Relaxed structures: MgS0.4375Se0.5625/Hg0.3125Zn0.6875Se on GaAs(001)

Each layer is strained to the substrate's lattice, and an alloy is one quasirandom cell.

Bulk Hg0.3125Zn0.6875Se, strained in its (001) plane (5 Hg, 16 Se and 11 Zn atoms), relaxed in r2SCAN+rVV10:
32
Lattice="7.9917 0 0 0 7.9917 0 0 0 12.0125" pbc="T T T"
Hg 0.039 7.929 0.75
Hg 3.961 7.941 0.717
Hg 0.041 4.046 0.781
Zn 3.973 4.041 0.753
Se 5.874 4.145 2.27
Se 2.122 3.999 2.392
Se 5.99 7.875 2.395
Se 2.004 0.002 2.511
Zn 2.02 2.025 3.866
Hg 5.991 2.052 3.85
Zn 2.015 5.97 3.872
Zn 5.972 5.973 3.865
Se 4.012 5.99 5.299
Se 7.971 5.977 5.271
Se 0.114 2.006 5.41
Se 3.888 2.003 5.43
Zn 4.012 4.031 6.758
Zn 7.969 4.031 6.756
Zn 4.014 7.957 6.759
Zn 7.967 7.952 6.758
Se 1.998 4.121 8.103
Se 2.005 7.858 8.125
Se 5.975 0.001 8.226
Se 5.986 3.995 8.197
Hg 2.036 2.001 9.648
Zn 5.964 2.018 9.649
Zn 5.962 5.975 9.648
Zn 2.022 5.971 9.65
Se 0.008 5.984 10.984
Se 7.876 1.996 11.139
Se 3.975 5.867 11.107
Se 4.113 2.12 11.261

A superlattice of the two layers (9 Hg, 24 Mg, 9 S, 39 Se and 15 Zn atoms), relaxed in r2SCAN:
96
Lattice="7.9917 0 0 0 7.9917 0 0 0 36.0513" pbc="T T T"
Mg 0.014 4.019 0.765
Mg 3.983 4.007 0.807
Mg 0.075 7.959 0.782
Mg 3.924 7.981 0.853
Se 6.017 0.009 2.293
Se 1.983 4.005 2.34
Se 6.009 3.984 2.318
S 1.975 7.988 2.314
Mg 1.936 1.935 3.8
Mg 5.995 6 3.843
Mg 1.993 6.064 3.787
Mg 6.052 1.99 3.886
S 0.03 1.992 5.319
Se 3.963 1.992 5.329
Se 0.022 6.003 5.36
Se 3.971 6.004 5.357
Mg 0.06 0.078 6.815
Mg 0.063 3.921 6.807
Mg 3.933 0.011 6.897
Mg 3.925 3.99 6.887
S 1.969 0.028 8.323
Se 6.019 0.026 8.318
S 1.966 3.974 8.329
Se 6.017 3.974 8.327
Mg 1.919 6.001 9.693
Mg 1.984 1.996 9.766
Mg 6.06 6.007 9.829
Mg 5.999 1.989 9.895
S 0.033 1.975 11.24
S 3.955 1.981 11.209
S 0.035 6.024 11.245
Se 3.951 6.02 11.222
Mg 3.984 3.929 12.644
Mg 0.01 3.996 12.594
Mg 0.06 0.008 12.696
Mg 3.926 0.079 12.721
Se 6.006 3.964 14.149
S 1.995 0.042 14.192
Se 5.986 0.036 14.198
Se 1.983 3.958 14.16
Mg 2.03 6.044 15.575
Mg 1.95 1.955 15.711
Mg 5.948 5.976 15.674
Mg 6.039 2.021 15.784
Se 0.031 5.995 17.083
S 0.024 1.992 17.154
Se 3.947 5.865 17.223
Se 3.968 2.133 17.264
Hg 0.055 0.016 18.761
Hg 0.071 3.971 18.779
Zn 3.944 4.016 18.813
Hg 3.95 7.982 18.776
Se 5.896 4.116 20.259
Se 2.108 3.986 20.445
Se 6.008 7.894 20.394
Se 1.991 0.011 20.554
Zn 5.988 5.967 21.836
Zn 2.019 2.021 21.908
Hg 5.996 2.055 21.873
Zn 2.009 5.971 21.89
Se 4.028 5.987 23.281
Se 7.964 5.973 23.272
Se 0.111 2 23.431
Se 3.897 1.999 23.445
Zn 4.017 4.037 24.748
Zn 4.019 7.945 24.749
Zn 7.971 4.031 24.754
Zn 7.969 7.941 24.756
Se 2.003 4.124 26.091
Se 2.01 7.85 26.114
Se 5.988 3.995 26.185
Se 5.977 7.988 26.214
Hg 2.033 1.999 27.628
Zn 5.968 2.016 27.625
Zn 2.024 5.97 27.639
Zn 5.966 5.974 27.625
Se 0.006 5.977 28.962
Se 7.873 1.994 29.117
Se 3.985 5.864 29.078
Se 4.119 2.122 29.229
Zn 3.991 4.041 30.728
Hg 0.034 7.922 30.732
Hg 3.975 7.94 30.684
Hg 0.037 4.04 30.768
Se 2.135 4.004 32.342
Se 5.873 4.155 32.268
Se 5.987 7.859 32.378
Se 2.016 7.986 32.457
Zn 2.029 2.026 33.791
Hg 5.989 2.041 33.81
Zn 2.03 5.967 33.822
Zn 5.962 5.98 33.875
Se 0.013 5.98 35.22
Se 0.145 2.001 35.325
Se 3.981 6.002 35.299
Se 3.867 1.99 35.374
